Relaxed surfaces of AsRh2 (Fm-3m)

Miller indices refer to the conventional cell with roughly a = 5.7 Å. A slab's termination, or an adsorbate's site, needn't be the most stable one. Unless it was free, the lattice is the bulk crystal's, which may come from another functional.

A (111) slab (5 As and 10 Rh atoms), relaxed in r2SCAN:
15
Lattice="4.0246 0 0 -2.0123 3.4854 0 0 0 29.1273" pbc="T T F"
Rh 2.012 1.162 7.283
As 0 0 7.972
Rh 0 2.324 8.834
Rh 0 0 10.445
As 0 2.324 11.276
Rh 2.012 1.162 12.089
Rh 0 2.324 13.737
As 2.012 1.162 14.564
Rh 0 0 15.39
Rh 2.012 1.162 17.038
As 0 0 17.852
Rh 0 2.324 18.682
Rh 0 0 20.294
As 0 2.324 21.155
Rh 2.012 1.162 21.845

A (110) slab (8 As and 16 Rh atoms), relaxed in r2SCAN:
24
Lattice="4.0246 0 0 0 5.6916 0 0 0 28.426" pbc="T T F"
As 0 0 7.165
Rh 2.012 1.421 7.252
Rh 2.012 4.271 7.252
Rh 0 1.417 9.19
As 2.012 2.846 9.189
Rh 0 4.275 9.19
As 0 0 11.193
Rh 2.012 1.421 11.192
Rh 2.012 4.27 11.192
Rh 0 1.422 13.205
As 2.012 2.846 13.207
Rh 0 4.27 13.205
As 0 0 15.219
Rh 2.012 1.424 15.221
Rh 2.012 4.268 15.221
Rh 0 1.424 17.234
As 2.012 2.846 17.233
Rh 0 4.267 17.234
As 0 0 19.237
Rh 2.012 1.429 19.236
Rh 2.012 4.262 19.236
Rh 0 1.425 21.174
Rh 0 4.266 21.174
As 2.012 2.846 21.261

A (100) slab (10 As and 20 Rh atoms), relaxed in r2SCAN:
30
Lattice="5.6916 0 0 0 5.6916 0 0 0 28.5691" pbc="T T F"
As 0 0 7.478
Rh 1.461 1.461 8.656
Rh 4.231 1.461 8.656
Rh 1.461 4.231 8.656
Rh 4.231 4.231 8.656
As 2.846 0 10.015
As 0 2.846 10.015
Rh 1.422 1.423 11.456
Rh 4.27 1.423 11.456
Rh 1.422 4.269 11.456
Rh 4.27 4.269 11.456
As 0 0 12.866
As 2.846 2.846 12.867
Rh 1.422 1.423 14.285
Rh 4.269 1.423 14.285
Rh 1.422 4.269 14.285
Rh 4.269 4.269 14.285
As 2.846 0 15.702
As 0 2.846 15.703
Rh 1.422 1.423 17.113
Rh 4.27 1.423 17.113
Rh 1.422 4.268 17.113
Rh 4.27 4.268 17.113
As 0 0 18.554
As 2.846 2.846 18.554
Rh 1.461 1.385 19.914
Rh 4.231 1.385 19.914
Rh 1.461 4.306 19.914
Rh 4.231 4.306 19.914
As 0 2.846 21.091

A (331) slab (10 As and 20 Rh atoms), relaxed in r2SCAN:
30
Lattice="4.0246 0 0 2.0123 8.7714 0 0 0 26.7446" pbc="T T F"
Rh 2.012 1.327 7.297
As 2.012 8.755 7.525
Rh 4.025 7.366 7.916
Rh 4.025 4.636 8.527
As 2.012 3.248 8.758
Rh 4.025 1.861 9.141
Rh 2.012 7.852 9.803
As 4.025 6.459 10.129
Rh 2.012 5.075 10.438
Rh 2.012 2.322 11.069
As 4.025 0.936 11.407
Rh 4.025 8.322 11.744
Rh 4.025 5.543 12.398
As 2.012 4.148 12.714
Rh 4.025 2.768 13.046
Rh 4.025 0.002 13.699
As 4.025 7.393 14.031
Rh 2.012 5.999 14.347
Rh 2.012 3.219 15
As 4.025 1.834 15.338
Rh 2.012 0.448 15.675
Rh 4.025 6.466 16.306
As 2.012 5.082 16.616
Rh 4.025 3.689 16.942
Rh 4.025 0.909 17.603
As 4.025 8.293 17.987
Rh 2.012 6.906 18.218
Rh 2.012 4.175 18.828
As 4.025 2.786 19.219
Rh 2.012 1.443 19.447

A (210) slab (10 As and 20 Rh atoms), relaxed in r2SCAN:
30
Lattice="5.6916 0 0 -2.8458 6.3634 0 0 0 27.0669" pbc="T T F"
As 0.037 3.775 7.857
Rh 0.091 6.14 8.144
Rh 1.444 1.924 8.516
Rh 4.298 1.978 8.532
As 5.677 0.021 8.982
Rh -1.41 4.519 9.717
Rh 1.442 4.478 9.751
As 2.856 2.572 10.368
Rh 1.421 0.616 10.966
Rh 4.267 0.605 10.958
As -0.002 5.075 11.657
Rh 1.432 3.167 12.269
Rh 4.265 3.166 12.262
As 0.001 1.264 12.867
Rh -1.429 5.724 13.534
Rh 1.429 5.73 13.533
As 2.845 3.826 14.2
Rh 1.414 1.923 14.798
Rh 4.273 1.925 14.805
As 2.848 0.016 15.41
Rh -1.421 4.486 16.109
Rh 1.425 4.475 16.101
As -0.01 2.519 16.699
Rh 1.404 0.613 17.316
Rh 4.256 0.572 17.35
As 2.861 5.069 18.085
Rh 4.239 3.112 18.534
Rh 1.401 3.167 18.551
Rh -0.091 5.314 18.923
As 2.809 1.315 19.209
